Relaxed surfaces of SnB4O7 (Cc)

Miller indices refer to the conventional cell with roughly a = 16.0 Å, b = 6.6 Å, c = 6.2 Å, beta = 95.5°. A slab's termination, or an adsorbate's site, needn't be the most stable one. Unless it was free, the lattice is the bulk crystal's, which may come from another functional.

A (001) slab (16 B, 28 O and 4 Sn atoms), relaxed in r2SCAN with the first 24 atoms held:
48
Lattice="6.5524 0 0 -3.2762 7.8132 0 0 0 25.0524" pbc="T T F"
O 2.851 6.839 10.111
B 2.491 5.626 10.555
O 3.475 4.659 10.783
O 1.171 5.279 10.78
Sn 1.139 0.196 11.036
O -0.473 3.649 11.176
B 0.838 4.006 11.15
B 3.155 3.414 11.253
O 1.824 3.073 11.415
B 5.465 2.467 11.547
O 4.076 2.469 11.567
O -0.437 1.366 11.971
O -2.851 6.925 13.081
B 4.062 5.713 13.525
O 3.077 4.745 13.754
O -1.171 5.365 13.751
Sn 5.413 0.283 14.006
O 0.473 3.736 14.146
B -0.838 4.092 14.121
B 3.398 3.5 14.223
O 4.728 3.16 14.386
B 1.087 2.553 14.518
O 2.476 2.555 14.537
O 0.437 1.453 14.942
O -1.251 5.047 7.365
O -2.797 6.85 7.351
B 4.011 5.559 7.491
O 0.328 3.343 7.723
B -0.967 3.76 7.702
O 2.986 4.643 7.821
O 4.567 2.88 8.019
B 3.263 3.333 8.086
Sn 2.148 7.781 8.236
B 0.962 2.347 8.433
O 2.342 2.417 8.497
O 0.325 1.345 9.086
O 2.847 6.978 15.95
B 2.47 5.801 16.485
O 1.145 5.446 16.654
Sn 1.045 0.48 16.865
O 3.451 4.901 16.889
B 0.805 4.207 17.143
O -0.498 3.862 17.212
B 3.137 3.661 17.393
B 5.428 2.657 17.543
O 1.798 3.317 17.517
O -0.527 1.481 17.675
O 4.049 2.731 17.728

A (20-1) slab (24 B, 42 O and 6 Sn atoms), relaxed in r2SCAN with the first 29 atoms held:
72
Lattice="6.5524 0 0 -3.2762 9.6784 0 0 0 28.1613" pbc="T T F"
O 2.851 4.916 11.429
O 3.713 7.377 11.936
B -2.189 8.506 12.277
O -0.8 8.495 12.294
O 1.452 9.066 12.545
B 0.122 9.434 12.626
O -2.803 9.667 12.71
B 5.714 0.286 12.909
Sn 4.415 5.272 12.878
O 3.077 1.026 13.02
O 5.381 1.518 13.398
B 4.062 1.93 13.433
O 3.701 3.161 13.827
O 2.839 5.621 14.334
O 0.8 6.74 14.692
B 2.189 6.75 14.675
O -1.452 7.31 14.943
B -0.122 7.679 15.024
O 2.803 7.912 15.108
Sn 2.137 3.517 15.276
B -2.438 8.209 15.307
O 0.199 8.949 15.418
B 2.491 0.175 15.831
O -2.105 9.441 15.796
O 2.851 1.405 16.225
O 3.713 3.866 16.733
O -0.8 4.985 17.09
B 4.363 4.995 17.073
O 1.452 5.555 17.341
O 4.558 3.081 7.136
O 2.342 2.399 7.302
O 0.324 3.609 7.266
B 0.949 2.384 7.358
B 3.272 3.365 7.523
B -0.978 3.946 7.462
O 0.322 1.221 7.574
O -1.267 5.176 7.999
O 2.992 4.534 8.19
Sn -2.003 9.2 8.293
B 4 5.478 8.428
O 3.731 6.629 9.052
O 2.867 9.143 9.581
O 4.086 0.603 9.807
B 5.475 0.604 9.858
O 1.84 1.172 10.057
B 3.184 1.547 10.167
O -0.474 1.752 10.331
B 0.833 2.074 10.443
Sn 2.18 6.966 10.415
O 3.496 2.785 10.623
O 1.185 3.306 10.891
B 2.509 3.703 10.987
B 0.125 5.919 17.394
O 3.749 6.161 17.506
Sn 4.37 1.822 17.726
B 2.436 6.456 17.692
O -0.195 7.212 17.705
O 2.1 7.709 18.148
B 0.784 8.112 18.129
O 0.368 9.357 18.444
O 2.778 2.102 19.156
Sn -1.444 9.391 19.523
B 2.185 3.212 19.646
O 0.809 3.216 19.816
O 2.826 4.373 20.033
O 5.125 3.784 20.057
B -0.104 4.195 20.052
B 4.122 4.716 20.223
O 0.181 5.528 20.219
B -0.825 6.49 20.44
O 4.42 6.015 20.528
O -0.535 7.79 20.495
